Relaxed point defects in CaZn4O5 (Cmc21)

Each is one defect in a periodic cell, named by the atoms that it adds and removes. Nearby atoms may have rearranged, and its site needn't be the most stable one. Unless it was free, the lattice is the bulk crystal's, which may come from another functional.

Ca in place of one O atom (Ca9O39Zn32, charge +3, atomic moments summing to 0.6 μB), loosely relaxed in r2SCAN:
80
Lattice="-8.4696 -2.8702 5.2204 8.4696 2.8702 5.2204 -8.4696 8.6106 0" pbc="T T T"
O -1.911 4.78 1.928
O -3.407 7.564 1.906
O -10.388 7.74 1.893
O -6.571 7.669 1.89
O -3.387 1.947 2.05
O -5.108 4.757 1.951
O -8.432 4.658 2.265
O 0.056 1.637 2.414
Ca 0.063 3.934 2.494
Zn -5.049 6.633 2.547
Zn -1.821 0.918 2.648
Zn -6.679 3.8 2.634
Zn -3.476 3.853 2.593
Zn -1.816 6.615 2.575
Ca -8.495 6.872 2.619
Zn 1.907 0.822 2.669
Zn -4.979 0.985 2.65
Zn -3.514 9.274 2.722
O -11.8 6.507 4.439
O 2.039 6.481 4.428
O -6.602 -2.059 4.47
Zn -4.971 -1.144 4.501
O -10.419 3.622 4.506
O -5.116 6.613 4.528
O -1.874 6.649 4.529
O 1.991 0.831 4.622
O -2.007 0.865 4.591
O -6.562 3.71 4.608
O -3.372 3.85 4.574
O 3.437 3.767 4.555
O -3.407 9.464 4.644
O -0.02 9.718 4.705
O -5.027 0.802 4.772
O 0.028 3.976 4.785
O -8.432 1.023 4.98
Ca -0.007 1.726 5.021
Ca -8.541 4.655 5.05
O -8.565 6.938 4.97
Zn -15.168 4.705 5.137
Zn -11.942 4.662 5.143
Zn -1.728 4.8 5.14
Ca 0.087 7.506 5.123
Zn -10.289 1.815 5.201
Zn -6.665 1.892 5.238
Zn -3.413 2.03 5.169
Zn -5.015 4.764 5.174
Zn -3.483 7.529 5.177
Zn -10.417 7.646 5.217
Zn -6.659 7.586 5.244
Zn 3.485 7.639 5.225
Zn -1.781 10.459 5.158
Ca -8.439 -1.23 5.326
Zn 3.488 1.893 5.264
Zn 1.758 4.654 5.318
Zn 5.105 4.651 5.342
O -1.718 4.909 7.104
O -3.402 7.603 7.144
O -2.438 -0.781 7.154
Ca -4.739 0.314 7.152
O -6.39 1.993 7.235
O -3.405 2.133 7.226
O -5.062 4.799 7.175
O 1.922 4.801 7.25
O -6.606 7.612 7.193
O -0.062 1.607 7.331
O 3.384 1.939 7.308
O -8.552 4.646 7.37
Zn -6.796 3.985 7.618
Ca -8.682 6.922 7.61
Zn -3.387 9.476 7.631
Zn 1.715 0.861 7.7
Zn -3.29 4.095 7.692
Zn -1.852 1.029 7.837
Zn -5.024 6.689 7.815
Zn -1.757 6.737 7.778
Ca 0.033 3.811 7.86
Zn -5 2.556 8.636
O -3.45 3.664 9.719
O -1.887 0.848 9.777
O -5.104 6.589 9.783

Zn in place of one O atom (Ca8O39Zn33, charge +2), relaxed in r2SCAN:
80
Lattice="-8.4696 -2.8702 5.2204 8.4696 2.8702 5.2204 -8.4696 8.6106 0" pbc="T T T"
O -5.142 4.818 1.927
O -1.991 4.862 1.938
O -10.411 7.762 1.889
O -6.509 7.838 1.891
O -3.4 1.975 2.099
O -8.466 4.63 2.213
O 0.033 1.705 2.381
Ca -0.025 3.98 2.512
Zn -11.893 6.655 2.476
Zn -5.03 6.721 2.527
Ca -8.447 6.898 2.457
Zn -5.001 0.95 2.617
Zn 2.005 1.064 2.576
Zn -3.524 3.88 2.621
Zn -1.883 6.717 2.569
Zn -1.818 0.935 2.663
Zn -6.696 3.846 2.652
O 2.057 6.409 4.397
O -6.588 -2.06 4.457
O 2.01 0.883 4.531
O -10.431 3.664 4.5
O -11.802 6.549 4.48
O -5.089 6.632 4.505
O -1.898 6.638 4.531
O -3.416 9.514 4.507
O -2 0.876 4.607
O -6.594 3.755 4.63
O -3.415 3.79 4.602
O -5.106 0.829 4.728
Zn -4.974 -1.143 4.812
O -0.013 4.006 4.83
O -8.492 6.945 4.79
O 0.006 9.692 4.844
O 3.404 3.816 4.87
O -8.498 1.04 4.978
Ca 0.01 1.727 5.021
Ca -8.561 4.71 5.051
Ca 0.081 7.445 5.095
Zn -3.482 7.627 5.117
Zn -1.822 10.46 5.146
Zn -10.331 1.857 5.208
Zn -6.736 1.908 5.167
Zn -3.481 1.944 5.204
Zn 3.506 1.885 5.249
Zn -15.116 4.722 5.16
Zn -11.953 4.688 5.163
Zn -5.018 4.795 5.164
Zn -1.81 4.791 5.165
Zn -10.312 7.637 5.194
Zn -6.652 7.641 5.154
Zn 3.478 7.594 5.18
Ca -8.441 -1.219 5.294
Zn 1.701 4.678 5.432
Zn 5.141 4.697 5.384
Zn -5.099 0.278 6.958
O -1.866 4.85 7.131
O -11.904 4.873 7.138
O -10.531 7.718 7.147
O -6.567 7.668 7.12
O -3.394 7.662 7.105
O -6.435 1.89 7.189
O -5.077 4.812 7.157
O -0.073 1.639 7.346
O -3.591 1.884 7.252
O 3.382 1.938 7.269
O -8.52 4.607 7.395
O 1.861 4.821 7.361
Zn -6.747 3.933 7.622
Zn 1.736 0.911 7.705
Zn -3.409 3.941 7.727
Zn -12.113 6.758 7.742
Ca -8.547 6.875 7.73
Zn -1.891 0.948 7.804
Zn -5.002 6.72 7.767
Zn -1.802 6.714 7.758
Ca -0.06 3.825 7.867
Zn -5.074 2.204 8.63
O -3.428 3.658 9.73
O -1.895 0.858 9.771
O -5.092 6.573 9.752

Zn in place of one O atom (Ca8O39Zn33, charge +4), relaxed in r2SCAN:
80
Lattice="-8.4696 -2.8702 5.2204 8.4696 2.8702 5.2204 -8.4696 8.6106 0" pbc="T T T"
O -5.149 4.843 1.91
O -1.936 4.873 1.89
O -3.413 7.669 1.929
O -6.492 7.812 1.91
O -3.381 1.994 2.087
O -10.348 7.703 2.051
O -8.448 4.466 2.188
Ca -8.391 6.67 2.382
O -0.077 1.75 2.469
Zn -3.509 3.952 2.502
Zn -11.858 6.591 2.489
Zn -4.963 0.972 2.569
Zn -6.642 3.778 2.614
Ca -0.047 4.033 2.613
Zn -5.013 6.682 2.561
Zn -1.809 6.677 2.566
Zn -1.879 0.914 2.699
Zn 1.528 0.758 2.819
Zn -3.272 9.296 2.835
Zn -5.125 -1.172 4.435
O -6.742 -2.056 4.485
O -3.388 3.991 4.489
O 1.993 6.512 4.494
O -5.104 6.681 4.531
O -1.936 6.677 4.519
O -6.468 3.661 4.569
O -13.568 3.751 4.571
O -10.382 3.751 4.556
O -11.862 6.622 4.571
O -2.114 0.807 4.705
O 1.914 0.929 4.671
O 3.414 3.761 4.718
O -8.401 6.835 4.736
O -3.409 9.515 4.701
O -4.976 0.774 4.789
O -8.454 1.1 4.885
O -0.016 4.052 4.918
O -0.029 9.709 4.907
Zn -3.524 2.224 4.977
Zn -10.145 7.46 4.956
Ca -0.112 1.822 5.123
Ca -8.418 4.577 5.145
Ca 0.05 7.436 5.085
Zn -6.665 1.848 5.232
Zn -10.279 1.896 5.162
Zn -15.141 4.725 5.168
Zn -11.95 4.696 5.171
Zn -5.048 4.835 5.187
Zn -1.797 4.874 5.237
Zn -6.641 7.631 5.231
Zn -3.492 7.555 5.241
Zn 3.463 7.602 5.158
Ca -8.523 -1.089 5.338
Zn 3.468 1.896 5.315
Zn 1.776 4.764 5.321
Zn 5.028 4.792 5.325
Zn -1.798 10.509 5.297
Zn -3.578 0.092 6.088
O -3.452 1.892 7.125
O -10.695 7.765 7.111
O -6.578 1.996 7.181
O -5.098 4.819 7.16
O -1.947 4.819 7.174
O -3.401 7.621 7.196
O -6.599 7.659 7.179
O 1.95 4.782 7.265
O -0.092 1.686 7.388
O 3.388 1.908 7.373
O -8.498 4.666 7.479
Zn 1.657 0.897 7.692
Zn -6.706 3.901 7.778
Zn -3.493 3.913 7.815
Ca -0.024 3.939 7.789
Zn -5.027 6.682 7.819
Zn -1.79 6.658 7.82
Ca -8.569 6.891 7.788
Zn -1.816 1.052 7.956
Zn -5.064 1.527 8.161
O -3.386 3.724 9.775
O -1.951 0.858 9.86

Zn in place of one O atom (Ca8O39Zn33, charge -2), loosely relaxed in r2SCAN:
80
Lattice="-8.4696 -2.8702 5.2204 8.4696 2.8702 5.2204 -8.4696 8.6106 0" pbc="T T T"
O -3.435 2.003 1.97
O -5.056 4.821 1.983
O -1.849 4.819 1.993
O -6.592 7.568 2.004
O -3.315 7.673 1.966
O -10.476 7.763 1.97
O -8.459 4.557 2.211
O -0.188 1.669 2.395
Ca -8.583 6.75 2.447
Zn 1.605 0.813 2.498
Zn -5.044 0.976 2.462
Ca 0.131 3.928 2.465
Zn -12.009 6.706 2.507
Zn -6.649 3.848 2.624
Zn -3.445 3.869 2.621
Zn -4.927 6.712 2.586
Zn -1.77 6.677 2.621
Zn -1.987 0.937 2.701
O -6.749 -2.245 4.217
O -5.118 0.832 4.452
O 1.921 0.887 4.458
O -11.974 6.651 4.511
O -2.04 0.813 4.648
O -6.573 3.74 4.587
O -3.406 3.72 4.593
O -13.522 3.768 4.567
O -10.344 3.783 4.608
O -5.066 6.606 4.555
O -1.943 6.555 4.571
O 1.96 6.649 4.596
O 3.416 3.897 4.74
O -8.521 6.902 4.717
O -3.295 9.432 4.707
O 0.013 4.017 4.761
Zn -5.285 -1.124 4.854
O -8.443 1.065 4.944
Ca -0.071 1.766 4.99
Zn 3.527 1.916 4.99
O -0.013 9.705 5.033
Ca -0.023 7.452 5.143
Zn -6.682 7.609 5.051
Zn -3.58 1.842 5.24
Zn -6.606 1.877 5.232
Zn -5 4.736 5.198
Zn -1.812 4.71 5.193
Zn -11.931 4.793 5.214
Zn 5.104 4.813 5.224
Zn -10.356 7.568 5.242
Zn -3.477 7.553 5.239
Zn 3.517 7.636 5.232
Zn -1.814 10.562 5.241
Ca -8.37 -1.167 5.3
Zn -10.237 1.931 5.252
Zn -15.083 4.718 5.272
Ca -8.445 4.724 5.256
Zn 1.761 4.807 5.254
O 3.363 1.967 7.048
O -6.495 7.683 6.991
Zn -5.105 -0.711 7.155
O -3.258 2.131 7.184
O -6.494 2.181 7.182
O -5.034 4.89 7.182
O -1.842 4.903 7.154
O 1.835 4.861 7.211
O -10.203 7.671 7.199
O -3.355 7.692 7.216
O -0.026 1.728 7.265
Zn 1.761 0.947 7.504
O -8.467 4.731 7.579
Zn -1.803 0.938 7.768
Ca -0.025 3.885 7.842
Zn -3.408 3.984 7.819
Zn -4.986 6.758 7.803
Zn -6.639 3.983 7.862
Zn -11.78 6.673 7.922
Zn -1.779 6.71 7.862
Zn -4.893 1.398 8.014
Ca -8.32 6.948 7.96
O -1.84 0.91 9.766
O -3.335 3.813 9.798

Zn in place of one O atom (Ca8O39Zn33, charge -4), loosely relaxed in r2SCAN:
80
Lattice="-8.4696 -2.8702 5.2204 8.4696 2.8702 5.2204 -8.4696 8.6106 0" pbc="T T T"
O -3.448 2.04 1.934
O -10.491 7.759 1.906
O -5.045 4.849 2.012
O -1.821 4.818 2.034
O -6.621 7.678 2.05
O -8.461 4.59 2.218
Zn -5.073 0.961 2.281
Ca 0.199 3.858 2.436
O -0.313 1.65 2.458
Ca -8.594 6.802 2.458
Zn -6.645 3.857 2.624
Zn -3.433 3.867 2.648
Zn -1.788 6.686 2.632
Zn -4.97 6.774 2.578
Zn -2.069 0.907 2.706
Zn 1.538 0.908 2.873
O -6.595 -2.183 4.186
O -5.109 0.938 4.242
O -11.798 6.544 4.325
O -10.334 3.715 4.59
O -6.569 3.715 4.587
O -3.378 3.707 4.621
O -13.507 3.763 4.608
O -5.083 6.589 4.554
O -1.945 6.583 4.582
O 1.955 6.704 4.604
O -3.314 9.455 4.58
O -2.081 0.766 4.656
Zn 3.37 1.89 4.676
O 0.005 4.088 4.708
O -8.539 6.777 4.731
O 3.452 3.964 4.755
Zn -5.017 -1.045 4.878
O 1.656 0.771 4.874
O -8.419 1.036 5.04
Ca -0.23 1.87 5.073
O 0.016 9.738 5.067
Zn -6.529 1.825 5.249
Zn -4.991 4.717 5.194
Zn -1.803 4.742 5.2
Zn -11.898 4.791 5.194
Zn 1.759 4.827 5.193
Zn 5.171 4.81 5.204
Zn -10.352 7.531 5.243
Zn -6.734 7.472 5.163
Ca -0.024 7.479 5.161
Zn -3.504 7.608 5.163
Zn -1.854 10.563 5.19
Zn -3.632 1.781 5.253
Zn -10.228 1.889 5.298
Ca -8.453 4.642 5.28
Zn -15.026 4.827 5.304
Zn 3.535 7.635 5.26
Ca -8.209 -1.232 5.396
O 3.362 1.959 6.893
Zn -5.372 -0.747 7.08
O 1.787 4.902 7.146
O -6.505 7.592 7.099
O -3.355 7.655 7.142
O -3.25 2.109 7.192
O -6.439 2.189 7.189
O -11.789 4.823 7.172
O -5.007 4.877 7.181
O -1.796 4.881 7.17
O -10.167 7.699 7.197
O -0.025 1.793 7.332
Zn 1.776 0.936 7.431
O -8.466 4.705 7.595
Zn -3.578 9.571 7.59
Zn -11.878 6.798 7.749
Zn -1.775 0.95 7.801
Zn -3.386 3.961 7.812
Zn -4.948 6.738 7.847
Zn -1.781 6.717 7.844
Zn -6.62 3.98 7.868
Zn -4.865 1.296 8.011
Ca 0.018 3.906 7.962
Ca -8.342 6.913 8.017
O -1.744 0.94 9.791
O -3.324 3.823 9.795

Zn in place of one O atom (Ca8O39Zn33, charge +3, atomic moments summing to 0.6 μB), loosely relaxed in r2SCAN:
80
Lattice="-8.4696 -2.8702 5.2204 8.4696 2.8702 5.2204 -8.4696 8.6106 0" pbc="T T T"
O -5.145 4.808 1.92
O -1.983 4.844 1.929
O -10.396 7.748 1.91
O -6.493 7.817 1.879
O -3.398 1.971 2.106
O -8.466 4.607 2.213
O 0.011 1.716 2.353
Ca -0.024 3.987 2.516
Zn -11.883 6.643 2.476
Zn -5.023 6.69 2.532
Ca -8.443 6.851 2.452
Zn 1.801 0.944 2.646
Zn -5 0.956 2.597
Zn -6.692 3.837 2.645
Zn -3.525 3.881 2.603
Zn -1.859 6.682 2.567
Zn -1.825 0.925 2.662
O 2.051 6.403 4.39
O -6.59 -2.047 4.489
O -10.432 3.652 4.496
O -11.791 6.547 4.491
O -1.897 6.648 4.524
O -5.096 6.65 4.506
O -1.987 0.884 4.607
O 1.999 0.907 4.553
O -6.592 3.763 4.621
O -3.421 3.825 4.584
O -3.412 9.504 4.557
Zn -4.961 -1.142 4.722
O -5.091 0.83 4.757
O -0.018 4.006 4.831
O -8.486 6.955 4.791
O 0.004 9.692 4.832
O 3.397 3.808 4.856
O -8.496 1.055 4.967
Ca -8.566 4.708 5.048
Ca -0.007 1.751 5.089
Zn -15.127 4.718 5.143
Zn -11.952 4.676 5.143
Ca 0.086 7.44 5.095
Zn -3.48 7.598 5.149
Zn -10.338 1.849 5.203
Zn -6.754 1.928 5.151
Zn -3.443 1.995 5.158
Zn -5.03 4.81 5.161
Zn -1.808 4.803 5.156
Zn -10.301 7.642 5.178
Zn -6.652 7.644 5.174
Zn 3.469 7.593 5.177
Zn -1.802 10.466 5.173
Ca -8.473 -1.192 5.251
Zn 3.51 1.896 5.264
Zn 1.697 4.67 5.428
Zn 5.129 4.691 5.391
Zn -5.019 0.451 6.841
O -11.896 4.819 7.124
O -1.88 4.853 7.117
O -10.556 7.743 7.134
O -6.569 7.683 7.133
O -3.399 7.654 7.123
O -6.431 1.884 7.183
O -3.578 1.9 7.232
O -5.093 4.818 7.153
O 3.386 1.935 7.291
O -0.074 1.651 7.398
O -8.525 4.611 7.389
O 1.868 4.814 7.358
Zn -6.756 3.944 7.623
Zn 1.734 0.916 7.723
Zn -3.423 3.97 7.728
Ca -8.546 6.879 7.715
Zn -1.893 0.965 7.82
Zn -11.903 6.606 7.839
Zn -5.01 6.718 7.776
Zn -1.801 6.706 7.76
Ca -0.069 3.858 7.861
Zn -5.072 2.239 8.648
O -3.442 3.646 9.721
O -1.919 0.843 9.776
O -5.1 6.572 9.754

Zn in place of one O atom (Ca8O39Zn33, charge -1, atomic moments summing to 0.6 μB), loosely relaxed in r2SCAN:
80
Lattice="-8.4696 -2.8702 5.2204 8.4696 2.8702 5.2204 -8.4696 8.6106 0" pbc="T T T"
O -10.454 7.772 1.887
O -3.418 2.003 1.983
O -5.055 4.807 1.977
O -1.857 4.823 2.002
O -6.609 7.561 1.978
O -3.347 7.666 1.965
O -8.459 4.595 2.269
O -0.137 1.645 2.442
Zn -5.032 1.027 2.494
Ca 0.117 3.934 2.503
Ca -8.586 6.791 2.53
Zn 1.683 0.776 2.618
Zn -6.648 3.843 2.621
Zn -3.444 3.872 2.63
Zn -4.96 6.693 2.568
Zn -1.772 6.684 2.603
Zn -1.954 0.931 2.68
O -6.651 -2.156 4.314
O -5.101 0.83 4.511
O -11.821 6.575 4.453
O -5.067 6.61 4.545
Zn -5.058 -1.127 4.553
O -2.05 0.807 4.627
O 1.928 0.872 4.567
O -10.359 3.731 4.594
O -6.531 3.716 4.577
O -3.391 3.735 4.6
O -13.527 3.764 4.572
O -1.93 6.591 4.556
O 1.945 6.658 4.594
O -3.397 9.498 4.6
O 3.425 3.872 4.751
O 0.014 4.025 4.79
O -8.498 6.893 4.819
O -0.02 9.727 4.926
O -8.428 1.045 4.97
Ca -0.085 1.777 4.997
Zn 3.472 1.935 5.148
Zn -6.657 7.591 5.13
Zn -15.107 4.721 5.237
Zn -11.926 4.741 5.215
Ca -8.44 4.67 5.19
Zn -4.989 4.742 5.205
Zn -1.803 4.743 5.193
Zn 5.107 4.812 5.231
Ca -0.017 7.492 5.182
Zn -3.474 7.597 5.165
Zn 3.51 7.629 5.225
Zn -1.828 10.54 5.153
Ca -8.373 -1.195 5.343
Zn -10.237 1.892 5.265
Zn -6.612 1.88 5.272
Zn -3.547 1.868 5.271
Zn 1.77 4.814 5.25
Zn -10.325 7.593 5.264
Zn -5.268 -0.606 6.925
O -6.503 7.678 7.071
O -3.35 7.67 7.145
O 3.378 1.956 7.205
O -6.516 2.208 7.207
O -3.26 2.152 7.207
O -5.037 4.898 7.184
O -1.835 4.903 7.155
O 1.836 4.855 7.216
O -10.353 7.69 7.22
O -0.033 1.695 7.274
O -8.483 4.692 7.497
Zn 1.722 0.922 7.573
Zn -3.445 9.532 7.662
Zn -1.822 0.96 7.795
Zn -3.409 3.994 7.826
Zn -11.943 6.685 7.815
Zn -4.97 6.755 7.815
Ca -8.415 6.89 7.848
Ca -0.025 3.856 7.859
Zn -6.655 4.008 7.858
Zn -1.783 6.705 7.852
Zn -4.902 1.376 8.014
O -1.839 0.923 9.777
O -3.344 3.808 9.805

Zn in place of one O atom (Ca8O39Zn33, charge -3, atomic moments summing to 0.7 μB), loosely relaxed in r2SCAN:
80
Lattice="-8.4696 -2.8702 5.2204 8.4696 2.8702 5.2204 -8.4696 8.6106 0" pbc="T T T"
O -3.431 2.032 1.938
O -10.475 7.773 1.924
O -5.053 4.84 2
O -1.847 4.837 2.013
O -6.623 7.618 2.041
O -8.467 4.556 2.206
Zn -5.057 0.999 2.349
Ca 0.158 3.917 2.438
O -0.259 1.676 2.463
Ca -8.598 6.753 2.46
Zn -6.65 3.853 2.621
Zn -3.44 3.874 2.637
Zn -1.803 6.701 2.623
Zn -4.949 6.751 2.579
Zn 1.556 0.839 2.737
Zn -2.033 0.926 2.711
O -6.67 -2.219 4.203
O -5.102 0.922 4.313
O -11.852 6.585 4.39
O -6.571 3.724 4.586
O -3.388 3.714 4.609
O -13.517 3.773 4.591
O -10.346 3.75 4.6
O -5.076 6.602 4.553
O -1.948 6.574 4.573
O 1.973 6.673 4.596
Zn -5.116 -1.07 4.732
O -2.062 0.786 4.659
O 1.8 0.836 4.703
O 0.013 4.072 4.72
O -8.534 6.834 4.739
O -3.318 9.468 4.651
O 3.448 3.901 4.759
Zn 3.461 1.899 4.943
O -8.426 1.056 5.012
Ca -0.157 1.839 5.019
O 0.005 9.708 5.046
Ca -0.014 7.45 5.139
Zn -6.714 7.531 5.116
Zn -4.995 4.728 5.19
Zn -1.805 4.732 5.195
Zn -11.918 4.796 5.214
Zn 1.772 4.817 5.206
Zn 5.152 4.817 5.201
Zn -3.489 7.59 5.186
Zn 3.529 7.644 5.247
Zn -1.813 10.568 5.202
Zn -3.602 1.816 5.254
Zn -10.237 1.911 5.276
Zn -6.552 1.851 5.252
Ca -8.451 4.672 5.273
Zn -15.059 4.775 5.3
Zn -10.357 7.552 5.259
Ca -8.262 -1.197 5.382
Zn -5.343 -0.741 6.988
O 3.366 1.958 7.029
O -6.509 7.631 7.052
O -3.256 2.106 7.198
O -6.427 2.158 7.201
O -11.804 4.859 7.19
O -5.02 4.885 7.175
O -1.822 4.876 7.162
O 1.804 4.885 7.161
O -10.209 7.686 7.217
O -3.355 7.657 7.164
O -0.018 1.768 7.284
Zn 1.755 0.928 7.479
O -8.462 4.694 7.589
Zn -3.524 9.551 7.634
Zn -1.773 0.951 7.785
Zn -3.407 3.961 7.812
Zn -4.969 6.744 7.829
Zn -11.902 6.805 7.844
Ca -0.002 3.899 7.921
Zn -6.614 3.962 7.861
Zn -1.786 6.697 7.854
Zn -4.848 1.256 8.016
Ca -8.345 6.906 7.985
O -1.767 0.936 9.779
O -3.33 3.821 9.794
